Relaxed crystal structures

Li3ZrNbTe2O12 (P1), relaxed in r2SCANh:
{"group": "P1", "cell": {"a": 5.106, "b": 5.449, "c": 7.491, "alpha": 94.8, "beta": 90.25, "gamma": 89.96}, "sites": [["Li", "1a", 0, 0, 0], ["Li", "1a", 0.006, -0.0388, 0.5224], ["Li", "1a", 0.5047, 0.4692, 0.5119], ["Zr", "1a", 0.0043, 0.4209, 0.8029], ["Nb", "1a", 0.5049, 0.8972, 0.2813], ["Te", "1a", 0.004, 0.4013, 0.2982], ["Te", "1a", 0.5065, 0.908, 0.7905], ["O", "1a", 0.1133, 0.3799, 0.0628], ["O", "1a", 0.1959, 0.6973, 0.3627], ["O", "1a", 0.1957, 0.076, 0.7418], ["O", "1a", 0.2985, 0.2028, 0.3664], ["O", "1a", 0.3383, 0.6018, 0.7315], ["O", "1a", 0.3773, 0.8979, 0.0421], ["O", "1a", 0.6243, 0.8957, 0.5461], ["O", "1a", 0.6921, 0.1966, 0.8554], ["O", "1a", 0.6985, 0.5905, 0.2489], ["O", "1a", 0.8078, 0.738, 0.8641], ["O", "1a", 0.8171, 0.0896, 0.2412], ["O", "1a", 0.8774, 0.3884, 0.5332]]}

Li11CuZr4Nb4Te8O48 (P1), relaxed in r2SCANh:
{"group": "P1", "cell": {"a": 10.239, "b": 10.896, "c": 9.071, "alpha": 93.7, "beta": 55.86, "gamma": 89.95}, "sites": [["Cu", "1a", -0.0193, -0.0394, 0.0421], ["Li", "1a", 0.4973, -0.0007, 0.0007], ["Li", "1a", -0.0011, 0.4964, 0.0008], ["Li", "1a", 0.5007, 0.499, 0.0005], ["Li", "1a", 0.2404, 0.476, 0.5254], ["Li", "1a", 0.7398, 0.4812, 0.5257], ["Li", "1a", 0.2423, 0.9814, 0.52], ["Li", "1a", 0.7417, 0.9812, 0.5205], ["Li", "1a", 0.4931, 0.2319, 0.5161], ["Li", "1a", 0.9961, 0.2321, 0.5174], ["Li", "1a", 0.4975, 0.7332, 0.5116], ["Li", "1a", 0.9958, 0.732, 0.5135], ["Zr", "1a", 0.0985, 0.2049, 0.8081], ["Zr", "1a", 0.6005, 0.2108, 0.8034], ["Zr", "1a", 0.1037, 0.708, 0.8005], ["Zr", "1a", 0.6006, 0.7096, 0.8023], ["Nb", "1a", 0.112, 0.449, 0.282], ["Nb", "1a", 0.6113, 0.449, 0.2821], ["Nb", "1a", 0.1107, 0.9496, 0.2835], ["Nb", "1a", 0.6112, 0.9483, 0.2794], ["Te", "1a", 0.3526, 0.2009, 0.2988], ["Te", "1a", 0.8526, 0.2042, 0.301], ["Te", "1a", 0.353, 0.7007, 0.2976], ["Te", "1a", 0.853, 0.6999, 0.2982], ["Te", "1a", 0.3575, 0.4529, 0.791], ["Te", "1a", 0.8591, 0.4531, 0.7906], ["Te", "1a", 0.3619, 0.9538, 0.7855], ["Te", "1a", 0.8565, 0.9547, 0.7876], ["O", "1a", 0.0251, 0.1975, 0.067], ["O", "1a", 0.5238, 0.1904, 0.063], ["O", "1a", 0.0246, 0.6913, 0.0626], ["O", "1a", 0.5246, 0.6906, 0.0624], ["O", "1a", 0.4172, 0.3488, 0.3618], ["O", "1a", 0.915, 0.3515, 0.3663], ["O", "1a", 0.4178, 0.8492, 0.3608], ["O", "1a", 0.9165, 0.8485, 0.3618], ["O", "1a", 0.2354, 0.0389, 0.7323], ["O", "1a", 0.7257, 0.0377, 0.7393], ["O", "1a", 0.2274, 0.5376, 0.7416], ["O", "1a", 0.7276, 0.5382, 0.7434], ["O", "1a", 0.4684, 0.1012, 0.3632], ["O", "1a", 0.9658, 0.1027, 0.3672], ["O", "1a", 0.4668, 0.6021, 0.3653], ["O", "1a", 0.967, 0.6021, 0.3657], ["O", "1a", 0.3012, 0.3007, 0.7339], ["O", "1a", 0.8024, 0.3013, 0.7317], ["O", "1a", 0.3042, 0.8009, 0.7303], ["O", "1a", 0.803, 0.8011, 0.7295], ["O", "1a", 0.1678, 0.4501, 0.0432], ["O", "1a", 0.6689, 0.4488, 0.0426], ["O", "1a", 0.1737, 0.9492, 0.0396], ["O", "1a", 0.6688, 0.949, 0.0399], ["O", "1a", 0.0392, 0.4486, 0.5463], ["O", "1a", 0.5379, 0.4478, 0.5467], ["O", "1a", 0.0387, 0.9486, 0.5443], ["O", "1a", 0.5422, 0.9467, 0.5433], ["O", "1a", 0.42, 0.0979, 0.8529], ["O", "1a", 0.9165, 0.1001, 0.8486], ["O", "1a", 0.4192, 0.5974, 0.8536], ["O", "1a", 0.9201, 0.5971, 0.8549], ["O", "1a", 0.2244, 0.296, 0.2502], ["O", "1a", 0.7249, 0.2967, 0.2499], ["O", "1a", 0.225, 0.7963, 0.2495], ["O", "1a", 0.7251, 0.795, 0.2491], ["O", "1a", 0.4713, 0.3687, 0.8649], ["O", "1a", 0.9734, 0.3665, 0.8614], ["O", "1a", 0.4736, 0.8684, 0.8612], ["O", "1a", 0.9732, 0.8666, 0.8559], ["O", "1a", 0.2875, 0.0455, 0.2419], ["O", "1a", 0.7852, 0.0477, 0.2463], ["O", "1a", 0.288, 0.5454, 0.2413], ["O", "1a", 0.7884, 0.5448, 0.2412], ["O", "1a", 0.1741, 0.1936, 0.5335], ["O", "1a", 0.6715, 0.1961, 0.5345], ["O", "1a", 0.1732, 0.6947, 0.5325], ["O", "1a", 0.6728, 0.6926, 0.5328]]}

Li12Zr4Nb4Te7SeO48 (P1), relaxed in r2SCANh:
{"group": "P1", "cell": {"a": 10.184, "b": 10.856, "c": 9.014, "alpha": 93.92, "beta": 55.86, "gamma": 89.9}, "sites": [["Li", "1a", 0, 0, 0], ["Li", "1a", 0.4956, 0.0023, 0.0064], ["Li", "1a", 0.0019, 0.4999, -0.0032], ["Li", "1a", 0.5013, 0.5007, -0.0025], ["Li", "1a", 0.2429, 0.4732, 0.5208], ["Li", "1a", 0.7452, 0.4822, 0.5165], ["Li", "1a", 0.2481, 0.9926, 0.5085], ["Li", "1a", 0.7441, 0.9813, 0.519], ["Li", "1a", 0.4948, 0.234, 0.5049], ["Li", "1a", 1.0027, 0.2322, 0.5069], ["Li", "1a", 0.4972, 0.7319, 0.5092], ["Li", "1a", 0.9975, 0.7359, 0.5051], ["Zr", "1a", 0.1037, 0.2104, 0.7993], ["Zr", "1a", 0.5983, 0.2107, 0.805], ["Zr", "1a", 0.1014, 0.7109, 0.7983], ["Zr", "1a", 0.602, 0.7113, 0.8001], ["Nb", "1a", 0.1162, 0.4447, 0.2786], ["Nb", "1a", 0.6135, 0.4481, 0.2779], ["Nb", "1a", 0.1173, 0.9523, 0.2779], ["Nb", "1a", 0.6107, 0.9493, 0.2792], ["Se", "1a", 0.3553, 0.2036, 0.2978], ["Te", "1a", 0.8527, 0.2007, 0.2972], ["Te", "1a", 0.3534, 0.7006, 0.2953], ["Te", "1a", 0.8557, 0.7014, 0.2947], ["Te", "1a", 0.3585, 0.4545, 0.7886], ["Te", "1a", 0.8582, 0.4536, 0.7878], ["Te", "1a", 0.358, 0.9545, 0.7882], ["Te", "1a", 0.8591, 0.9548, 0.7876], ["O", "1a", 0.0264, 0.1899, 0.0598], ["O", "1a", 0.5111, 0.1916, 0.0766], ["O", "1a", 0.0275, 0.689, 0.0583], ["O", "1a", 0.5281, 0.6897, 0.0599], ["O", "1a", 0.4159, 0.3399, 0.3577], ["O", "1a", 0.919, 0.348, 0.3598], ["O", "1a", 0.417, 0.8491, 0.3604], ["O", "1a", 0.9184, 0.8488, 0.3608], ["O", "1a", 0.2283, 0.0381, 0.7365], ["O", "1a", 0.7258, 0.0393, 0.7416], ["O", "1a", 0.2271, 0.5374, 0.7386], ["O", "1a", 0.7277, 0.5376, 0.7376], ["O", "1a", 0.4621, 0.1042, 0.3576], ["O", "1a", 0.9649, 0.1016, 0.366], ["O", "1a", 0.4646, 0.5995, 0.3653], ["O", "1a", 0.968, 0.5993, 0.3624], ["O", "1a", 0.3057, 0.3006, 0.7283], ["O", "1a", 0.8045, 0.2993, 0.7292], ["O", "1a", 0.3055, 0.8004, 0.7278], ["O", "1a", 0.8056, 0.8012, 0.7275], ["O", "1a", 0.1687, 0.4467, 0.0393], ["O", "1a", 0.6666, 0.4478, 0.039], ["O", "1a", 0.1677, 0.9499, 0.0387], ["O", "1a", 0.6682, 0.95, 0.0387], ["O", "1a", 0.0408, 0.4469, 0.5434], ["O", "1a", 0.539, 0.4478, 0.5422], ["O", "1a", 0.0409, 0.9495, 0.543], ["O", "1a", 0.5394, 0.9515, 0.5429], ["O", "1a", 0.4168, 0.0998, 0.8548], ["O", "1a", 0.9203, 0.1008, 0.8489], ["O", "1a", 0.4184, 0.5998, 0.8528], ["O", "1a", 0.9176, 0.5986, 0.8535], ["O", "1a", 0.2319, 0.2921, 0.251], ["O", "1a", 0.7261, 0.2946, 0.245], ["O", "1a", 0.2282, 0.7961, 0.243], ["O", "1a", 0.7256, 0.796, 0.2456], ["O", "1a", 0.473, 0.3704, 0.8627], ["O", "1a", 0.9736, 0.3688, 0.8605], ["O", "1a", 0.4732, 0.8706, 0.862], ["O", "1a", 0.9718, 0.8704, 0.8636], ["O", "1a", 0.2857, 0.0512, 0.2435], ["O", "1a", 0.7876, 0.0458, 0.2391], ["O", "1a", 0.2903, 0.5441, 0.2367], ["O", "1a", 0.7882, 0.5443, 0.2368], ["O", "1a", 0.1861, 0.1951, 0.518], ["O", "1a", 0.6703, 0.1962, 0.5336], ["O", "1a", 0.1709, 0.6949, 0.5297], ["O", "1a", 0.6733, 0.6936, 0.5296]]}

Li12AuZr4Nb3Te8O48 (P1), relaxed in r2SCANh:
{"group": "P1", "cell": {"a": 10.196, "b": 10.887, "c": 9.029, "alpha": 93.91, "beta": 55.9, "gamma": 89.99}, "sites": [["Li", "1a", 0, 0, 0], ["Li", "1a", 0.5007, 0.0006, 0.0004], ["Li", "1a", -0.0015, 0.4995, 0.0034], ["Li", "1a", 0.5002, 0.4981, 0.0024], ["Li", "1a", 0.2493, 0.4837, 0.5194], ["Li", "1a", 0.7405, 0.4862, 0.5224], ["Li", "1a", 0.2432, 0.9837, 0.5205], ["Li", "1a", 0.7433, 0.9809, 0.522], ["Li", "1a", 0.4971, 0.2362, 0.5118], ["Li", "1a", 0.9996, 0.2379, 0.5081], ["Li", "1a", 0.4981, 0.735, 0.5105], ["Li", "1a", 0.9968, 0.7382, 0.5133], ["Zr", "1a", 0.1029, 0.2111, 0.8022], ["Zr", "1a", 0.6013, 0.2109, 0.8033], ["Zr", "1a", 0.102, 0.7104, 0.8025], ["Zr", "1a", 0.6012, 0.7108, 0.8042], ["Au", "1a", 0.1059, 0.4494, 0.2929], ["Nb", "1a", 0.6111, 0.4498, 0.2855], ["Nb", "1a", 0.1121, 0.9496, 0.2812], ["Nb", "1a", 0.6105, 0.9498, 0.2823], ["Te", "1a", 0.3513, 0.2034, 0.2981], ["Te", "1a", 0.8551, 0.2013, 0.2969], ["Te", "1a", 0.3506, 0.6999, 0.2986], ["Te", "1a", 0.8544, 0.7013, 0.2969], ["Te", "1a", 0.3548, 0.4542, 0.7987], ["Te", "1a", 0.8567, 0.4537, 0.7926], ["Te", "1a", 0.3587, 0.9541, 0.7903], ["Te", "1a", 0.859, 0.9547, 0.7909], ["O", "1a", 0.0282, 0.1914, 0.0629], ["O", "1a", 0.5263, 0.1908, 0.0633], ["O", "1a", 0.0271, 0.6914, 0.0624], ["O", "1a", 0.5261, 0.6886, 0.0641], ["O", "1a", 0.416, 0.3497, 0.3632], ["O", "1a", 0.9098, 0.3526, 0.3755], ["O", "1a", 0.4161, 0.8483, 0.3623], ["O", "1a", 0.9165, 0.8491, 0.3639], ["O", "1a", 0.2279, 0.0381, 0.7412], ["O", "1a", 0.728, 0.0386, 0.7417], ["O", "1a", 0.2263, 0.5378, 0.7449], ["O", "1a", 0.7297, 0.5377, 0.7394], ["O", "1a", 0.4658, 0.1021, 0.3655], ["O", "1a", 0.9651, 0.1008, 0.3676], ["O", "1a", 0.4646, 0.6017, 0.3683], ["O", "1a", 0.9647, 0.6053, 0.3768], ["O", "1a", 0.305, 0.3008, 0.7321], ["O", "1a", 0.8048, 0.3004, 0.7324], ["O", "1a", 0.305, 0.8008, 0.7303], ["O", "1a", 0.8038, 0.8017, 0.7325], ["O", "1a", 0.1584, 0.4493, 0.0427], ["O", "1a", 0.6688, 0.4495, 0.0432], ["O", "1a", 0.1678, 0.9492, 0.0416], ["O", "1a", 0.6679, 0.9493, 0.0422], ["O", "1a", 0.052, 0.4417, 0.5447], ["O", "1a", 0.5365, 0.4487, 0.5482], ["O", "1a", 0.0404, 0.9476, 0.5459], ["O", "1a", 0.5402, 0.9485, 0.546], ["O", "1a", 0.4198, 0.0985, 0.8545], ["O", "1a", 0.9192, 0.0985, 0.8572], ["O", "1a", 0.4207, 0.5994, 0.8544], ["O", "1a", 0.9191, 0.5983, 0.8539], ["O", "1a", 0.2188, 0.2849, 0.2387], ["O", "1a", 0.7267, 0.2965, 0.2483], ["O", "1a", 0.2252, 0.7956, 0.2474], ["O", "1a", 0.7248, 0.7956, 0.2497], ["O", "1a", 0.4727, 0.3695, 0.8667], ["O", "1a", 0.9739, 0.3696, 0.8622], ["O", "1a", 0.4725, 0.8692, 0.8646], ["O", "1a", 0.9725, 0.8688, 0.8647], ["O", "1a", 0.2882, 0.0462, 0.2399], ["O", "1a", 0.7882, 0.0461, 0.2411], ["O", "1a", 0.2989, 0.5386, 0.2326], ["O", "1a", 0.7894, 0.5452, 0.2418], ["O", "1a", 0.1724, 0.1927, 0.5336], ["O", "1a", 0.6739, 0.1973, 0.5324], ["O", "1a", 0.1704, 0.6926, 0.5334], ["O", "1a", 0.6744, 0.6933, 0.533]]}

Li11AuZr4Nb4Te8O48 (P1), relaxed in r2SCANh:
{"group": "P1", "cell": {"a": 10.296, "b": 10.933, "c": 9.105, "alpha": 93.65, "beta": 55.73, "gamma": 89.97}, "sites": [["Li", "1a", 0, 0, 0], ["Li", "1a", 0.5009, -0.0042, -0.0017], ["Li", "1a", 0.0018, 0.4989, 0.004], ["Li", "1a", 0.4994, 0.5025, 0.0028], ["Au", "1a", 0.2291, 0.4547, 0.546], ["Li", "1a", 0.7473, 0.4801, 0.5238], ["Li", "1a", 0.2408, 0.976, 0.5246], ["Li", "1a", 0.7416, 0.9796, 0.5206], ["Li", "1a", 0.495, 0.2284, 0.5128], ["Li", "1a", 0.9914, 0.2305, 0.5175], ["Li", "1a", 0.498, 0.7385, 0.5118], ["Li", "1a", 0.9959, 0.7346, 0.5107], ["Zr", "1a", 0.1016, 0.2105, 0.8007], ["Zr", "1a", 0.6017, 0.2066, 0.7998], ["Zr", "1a", 0.0985, 0.7108, 0.8014], ["Zr", "1a", 0.6015, 0.7117, 0.8032], ["Nb", "1a", 0.114, 0.449, 0.2851], ["Nb", "1a", 0.6105, 0.451, 0.2901], ["Nb", "1a", 0.1111, 0.9469, 0.2789], ["Nb", "1a", 0.614, 0.9483, 0.2783], ["Te", "1a", 0.3556, 0.1938, 0.2924], ["Te", "1a", 0.8553, 0.2014, 0.296], ["Te", "1a", 0.3545, 0.7032, 0.2976], ["Te", "1a", 0.8528, 0.7009, 0.2988], ["Te", "1a", 0.3605, 0.4529, 0.7999], ["Te", "1a", 0.8463, 0.4535, 0.8036], ["Te", "1a", 0.3578, 0.9535, 0.7884], ["Te", "1a", 0.8602, 0.954, 0.7875], ["O", "1a", 0.0247, 0.1892, 0.0591], ["O", "1a", 0.5256, 0.1822, 0.0575], ["O", "1a", 0.021, 0.6928, 0.0632], ["O", "1a", 0.5255, 0.6957, 0.0625], ["O", "1a", 0.4383, 0.3341, 0.3455], ["O", "1a", 0.9213, 0.3463, 0.3595], ["O", "1a", 0.4193, 0.8511, 0.3585], ["O", "1a", 0.9174, 0.8485, 0.3619], ["O", "1a", 0.2284, 0.0399, 0.7404], ["O", "1a", 0.7292, 0.037, 0.7391], ["O", "1a", 0.2255, 0.5465, 0.768], ["O", "1a", 0.7203, 0.5381, 0.7508], ["O", "1a", 0.4662, 0.0967, 0.3633], ["O", "1a", 0.9668, 0.101, 0.3631], ["O", "1a", 0.4738, 0.6081, 0.36], ["O", "1a", 0.9654, 0.6018, 0.365], ["O", "1a", 0.3036, 0.3031, 0.7363], ["O", "1a", 0.7976, 0.3005, 0.7394], ["O", "1a", 0.3008, 0.8021, 0.7314], ["O", "1a", 0.8043, 0.8012, 0.7314], ["O", "1a", 0.1693, 0.446, 0.0471], ["O", "1a", 0.6633, 0.4512, 0.0493], ["O", "1a", 0.1684, 0.9495, 0.0403], ["O", "1a", 0.6721, 0.9493, 0.0391], ["O", "1a", 0.0159, 0.4487, 0.5502], ["O", "1a", 0.5366, 0.4507, 0.5513], ["O", "1a", 0.0387, 0.949, 0.5439], ["O", "1a", 0.5384, 0.9472, 0.5449], ["O", "1a", 0.42, 0.0968, 0.8505], ["O", "1a", 0.9223, 0.0984, 0.8486], ["O", "1a", 0.4223, 0.5964, 0.8608], ["O", "1a", 0.9191, 0.5966, 0.853], ["O", "1a", 0.2306, 0.2978, 0.2498], ["O", "1a", 0.7299, 0.3003, 0.2505], ["O", "1a", 0.2272, 0.7988, 0.2468], ["O", "1a", 0.725, 0.7966, 0.2514], ["O", "1a", 0.4738, 0.3667, 0.8686], ["O", "1a", 0.9673, 0.3678, 0.8668], ["O", "1a", 0.4717, 0.868, 0.8604], ["O", "1a", 0.9732, 0.8699, 0.8619], ["O", "1a", 0.2875, 0.0434, 0.2379], ["O", "1a", 0.7868, 0.0471, 0.2412], ["O", "1a", 0.287, 0.5527, 0.2361], ["O", "1a", 0.7879, 0.5453, 0.2428], ["O", "1a", 0.1761, 0.192, 0.5291], ["O", "1a", 0.6745, 0.1948, 0.5313], ["O", "1a", 0.1727, 0.706, 0.5318], ["O", "1a", 0.6732, 0.6948, 0.5337]]}

Li11ScZr4Nb4Te8O48 (P1), relaxed in r2SCANh:
{"group": "P1", "cell": {"a": 10.269, "b": 11.06, "c": 9.114, "alpha": 93.9, "beta": 55.87, "gamma": 90.08}, "sites": [["Li", "1a", 0, 0, 0], ["Sc", "1a", 0.5017, 1.0042, 0.0051], ["Li", "1a", -0.0009, 0.4993, 0.0042], ["Li", "1a", 0.497, 0.5005, 0.0043], ["Li", "1a", 0.2349, 0.4987, 0.5265], ["Li", "1a", 0.7436, 0.4829, 0.5202], ["Li", "1a", 0.2505, 0.9833, 0.5087], ["Li", "1a", 0.7446, 0.9786, 0.5257], ["Li", "1a", 0.5006, 0.2315, 0.5166], ["Li", "1a", 0.9945, 0.243, 0.5045], ["Li", "1a", 0.5034, 0.7379, 0.5067], ["Li", "1a", 1.0026, 0.7376, 0.5067], ["Zr", "1a", 0.0987, 0.2114, 0.8029], ["Zr", "1a", 0.6093, 0.2207, 0.7935], ["Zr", "1a", 0.0997, 0.7085, 0.8081], ["Zr", "1a", 0.6056, 0.7031, 0.799], ["Nb", "1a", 0.1092, 0.4566, 0.2819], ["Nb", "1a", 0.6111, 0.4528, 0.2842], ["Nb", "1a", 0.1071, 0.9468, 0.2821], ["Nb", "1a", 0.6121, 0.9525, 0.2943], ["Te", "1a", 0.3406, 0.2257, 0.3159], ["Te", "1a", 0.853, 0.2008, 0.2966], ["Te", "1a", 0.3522, 0.7032, 0.3002], ["Te", "1a", 0.8503, 0.7, 0.3005], ["Te", "1a", 0.3581, 0.454, 0.7892], ["Te", "1a", 0.8607, 0.4546, 0.7929], ["Te", "1a", 0.3565, 0.9486, 0.7877], ["Te", "1a", 0.8654, 0.9505, 0.7887], ["O", "1a", 0.0232, 0.1925, 0.0631], ["O", "1a", 0.5346, 0.1821, 0.0354], ["O", "1a", 0.0242, 0.6877, 0.0659], ["O", "1a", 0.5193, 0.6925, 0.0626], ["O", "1a", 0.4068, 0.3757, 0.3719], ["O", "1a", 0.9143, 0.347, 0.3645], ["O", "1a", 0.4184, 0.8491, 0.3582], ["O", "1a", 0.915, 0.8436, 0.3672], ["O", "1a", 0.2321, 0.0385, 0.7393], ["O", "1a", 0.7257, 0.0323, 0.748], ["O", "1a", 0.2268, 0.5385, 0.7448], ["O", "1a", 0.7268, 0.5363, 0.7472], ["O", "1a", 0.4818, 0.0848, 0.3912], ["O", "1a", 0.9691, 0.1003, 0.3625], ["O", "1a", 0.4741, 0.6077, 0.3591], ["O", "1a", 0.9625, 0.6004, 0.3688], ["O", "1a", 0.3035, 0.3015, 0.7325], ["O", "1a", 0.8064, 0.304, 0.7306], ["O", "1a", 0.3029, 0.798, 0.732], ["O", "1a", 0.8023, 0.8006, 0.735], ["O", "1a", 0.1685, 0.4514, 0.0431], ["O", "1a", 0.6698, 0.4483, 0.0431], ["O", "1a", 0.1681, 0.9459, 0.0397], ["O", "1a", 0.6724, 0.9478, 0.0409], ["O", "1a", 0.0363, 0.452, 0.5492], ["O", "1a", 0.54, 0.4485, 0.5489], ["O", "1a", 0.0397, 0.947, 0.5476], ["O", "1a", 0.5459, 0.9311, 0.5527], ["O", "1a", 0.4271, 0.086, 0.8552], ["O", "1a", 0.9219, 0.0925, 0.8585], ["O", "1a", 0.4208, 0.5944, 0.8556], ["O", "1a", 0.9198, 0.5971, 0.8578], ["O", "1a", 0.2156, 0.3025, 0.2516], ["O", "1a", 0.7158, 0.2945, 0.2586], ["O", "1a", 0.2123, 0.7875, 0.2622], ["O", "1a", 0.7239, 0.7897, 0.2558], ["O", "1a", 0.4702, 0.3686, 0.8644], ["O", "1a", 0.9704, 0.3697, 0.8693], ["O", "1a", 0.4679, 0.8628, 0.8693], ["O", "1a", 0.9758, 0.8659, 0.8633], ["O", "1a", 0.287, 0.021, 0.2391], ["O", "1a", 0.7966, 0.0418, 0.239], ["O", "1a", 0.2848, 0.5466, 0.245], ["O", "1a", 0.7881, 0.5438, 0.2449], ["O", "1a", 0.1508, 0.2067, 0.5519], ["O", "1a", 0.6756, 0.1877, 0.5309], ["O", "1a", 0.1762, 0.6901, 0.5369], ["O", "1a", 0.6732, 0.6876, 0.5367]]}

Li11AgZr4Nb4Te8O48 (P1), relaxed in r2SCANh:
{"group": "P1", "cell": {"a": 10.292, "b": 12.081, "c": 8.963, "alpha": 60.42, "beta": 90.22, "gamma": 64.74}, "sites": [["Li", "1a", 0, 0, 0], ["Li", "1a", 0.4976, 0.0014, 0.9986], ["Li", "1a", 0.2492, 0.4969, 0.0046], ["Li", "1a", 0.753, 0.498, 0.0019], ["Li", "1a", 0.1439, 0.7185, 0.52], ["Li", "1a", 0.6425, 0.7217, 0.5249], ["Li", "1a", 0.3918, 0.2184, 0.5215], ["Li", "1a", 0.8957, 0.2162, 0.5268], ["Ag", "1a", 0.2901, 0.9201, 0.555], ["Li", "1a", 0.7594, 0.9802, 0.5114], ["Li", "1a", 0.0126, 0.4765, 0.5134], ["Li", "1a", 0.5091, 0.4812, 0.511], ["Zr", "1a", 0.0896, 0.8093, 0.8037], ["Zr", "1a", 0.6003, 0.8097, 0.8067], ["Zr", "1a", 0.3463, 0.3129, 0.7992], ["Zr", "1a", 0.843, 0.3121, 0.8012], ["Nb", "1a", 0.0987, 0.3041, 0.2839], ["Nb", "1a", 0.5962, 0.3112, 0.2824], ["Nb", "1a", 0.3485, 0.8084, 0.28], ["Nb", "1a", 0.8458, 0.8099, 0.2787], ["Te", "1a", 0.4784, 0.0551, 0.2932], ["Te", "1a", 0.9685, 0.0546, 0.2945], ["Te", "1a", 0.2239, 0.5517, 0.2973], ["Te", "1a", 0.7261, 0.5517, 0.2994], ["Te", "1a", 0.2207, 0.0639, 0.7934], ["Te", "1a", 0.721, 0.0614, 0.7901], ["Te", "1a", 0.4726, 0.5594, 0.7929], ["Te", "1a", 0.973, 0.5585, 0.7899], ["O", "1a", 0.4761, 0.1621, 0.0584], ["O", "1a", 0.9701, 0.1624, 0.0608], ["O", "1a", 0.2225, 0.6578, 0.0618], ["O", "1a", 0.7266, 0.659, 0.0644], ["O", "1a", 0.0093, 0.1699, 0.3567], ["O", "1a", 0.5141, 0.171, 0.3577], ["O", "1a", 0.2675, 0.6647, 0.3601], ["O", "1a", 0.7635, 0.6678, 0.3619], ["O", "1a", 0.2629, 0.6697, 0.7418], ["O", "1a", 0.7651, 0.6654, 0.7466], ["O", "1a", 0.012, 0.1742, 0.7436], ["O", "1a", 0.5121, 0.1699, 0.7395], ["O", "1a", 0.1766, 0.913, 0.3519], ["O", "1a", 0.6912, 0.9233, 0.3567], ["O", "1a", 0.4375, 0.4185, 0.3649], ["O", "1a", 0.9377, 0.4173, 0.3666], ["O", "1a", 0.185, 0.937, 0.7577], ["O", "1a", 0.7007, 0.9374, 0.7323], ["O", "1a", 0.4497, 0.4375, 0.7325], ["O", "1a", 0.9495, 0.4357, 0.7326], ["O", "1a", 0.4734, 0.4311, 0.0419], ["O", "1a", 0.9783, 0.426, 0.0439], ["O", "1a", 0.2254, 0.9343, 0.0441], ["O", "1a", 0.7215, 0.9291, 0.04], ["O", "1a", 0.2192, 0.1774, 0.5497], ["O", "1a", 0.7223, 0.1771, 0.5458], ["O", "1a", 0.4717, 0.6765, 0.5474], ["O", "1a", 0.9717, 0.6762, 0.546], ["O", "1a", 0.0083, 0.6701, 0.8553], ["O", "1a", 0.5089, 0.6746, 0.8516], ["O", "1a", 0.2622, 0.1724, 0.8575], ["O", "1a", 0.7569, 0.1743, 0.8519], ["O", "1a", 0.2678, 0.1732, 0.2508], ["O", "1a", 0.7595, 0.1739, 0.2484], ["O", "1a", 0.0136, 0.6722, 0.2501], ["O", "1a", 0.514, 0.6737, 0.248], ["O", "1a", 0.4314, 0.9396, 0.8592], ["O", "1a", 0.931, 0.9388, 0.865], ["O", "1a", 0.184, 0.4389, 0.8611], ["O", "1a", 0.6828, 0.439, 0.8647], ["O", "1a", 0.4445, 0.9264, 0.2444], ["O", "1a", 0.9368, 0.9297, 0.2359], ["O", "1a", 0.1942, 0.4229, 0.2459], ["O", "1a", 0.6928, 0.4275, 0.241], ["O", "1a", 0.5, 0.9251, 0.5337], ["O", "1a", 0.972, 0.93, 0.5313], ["O", "1a", 0.2239, 0.4294, 0.5331], ["O", "1a", 0.7215, 0.4304, 0.5324]]}
